Relaxed structures: Fm-3m LaN(100) on Fm-3m NdN(100)

1 cell of LaN(100) on 1 of NdN(100), with [01-1] along [011]; the film is strained by −2.8% and −2.8% in the plane and +2.1% along its normal. The learned potential PET-MAD placed the film on the substrate, for up to three pairs of terminations. DFT then relaxed up to 6 Å on each side of the interface, with the rest of the substrate held and the rest of the film rigid, and the same atoms of each slab alone.

The interface (9 La, 18 N and 9 Nd atoms), relaxed in r2SCAN+rVV10:
36
Lattice="3.6376 0 0 0 3.6376 0 0 0 60.48" pbc="T T F"
Nd 0.002 0.001 7.885
N 1.816 1.813 8.003
N 3.636 0.002 10.379
Nd 1.82 1.819 10.481
Nd 0 0 13.142
N 1.819 1.819 13.142
N 0 0 15.714
Nd 1.819 1.819 15.714
Nd 0 0 18.286
N 1.819 1.819 18.286
N 0 0 20.858
Nd 1.819 1.819 20.858
Nd 0 0 23.431
N 1.819 1.819 23.431
N 0 0.002 26.026
Nd 1.818 1.817 25.997
N 1.819 1.821 28.595
Nd 0 3.634 28.56
N 3.637 0.003 31.222
La 1.819 1.814 31.19
La 0 3.633 33.917
N 1.819 1.82 34
La 1.819 1.816 36.619
N 0 3.635 36.619
N 1.819 1.816 39.32
La 0 3.635 39.32
La 1.819 1.816 42.021
N 0 3.635 42.021
N 1.819 1.816 44.722
La 0 3.635 44.722
La 1.819 1.816 47.422
N 0 3.635 47.422
N 1.817 1.818 50.14
La 0.002 3.635 50.054
N 3.635 3.628 52.532
La 1.82 1.817 52.647

The strained slab of Fm-3m LaN(100) alone (9 La and 9 N atoms), relaxed in r2SCAN+rVV10:
18
Lattice="3.6376 0 0 0 3.6376 0 0 0 34.56" pbc="T T F"
La 1.819 1.817 6.504
N 3.63 3.624 6.683
N 1.818 1.815 8.993
La 3.636 3.633 9.119
La 1.817 1.813 11.878
N 3.636 3.632 11.878
N 1.817 1.813 14.579
La 3.636 3.632 14.579
La 1.817 1.813 17.28
N 3.636 3.632 17.28
N 1.817 1.813 19.98
La 3.636 3.632 19.98
La 1.817 1.813 22.681
N 3.636 3.632 22.681
La 0.001 3.632 25.313
N 1.815 1.815 25.399
N 3.634 3.626 27.791
La 1.819 1.814 27.906
